Relaxed crystal structures

Al2CS (I-42d), relaxed in HSE06:
{"group": "I-42d", "cell": {"a": 5.011, "c": 9.665}, "sites": [["Al", "8d", 0.1761, 0.25, 0.125], ["C", "4a", 0, 0, 0], ["S", "4b", 0, 0, 0.5]]}
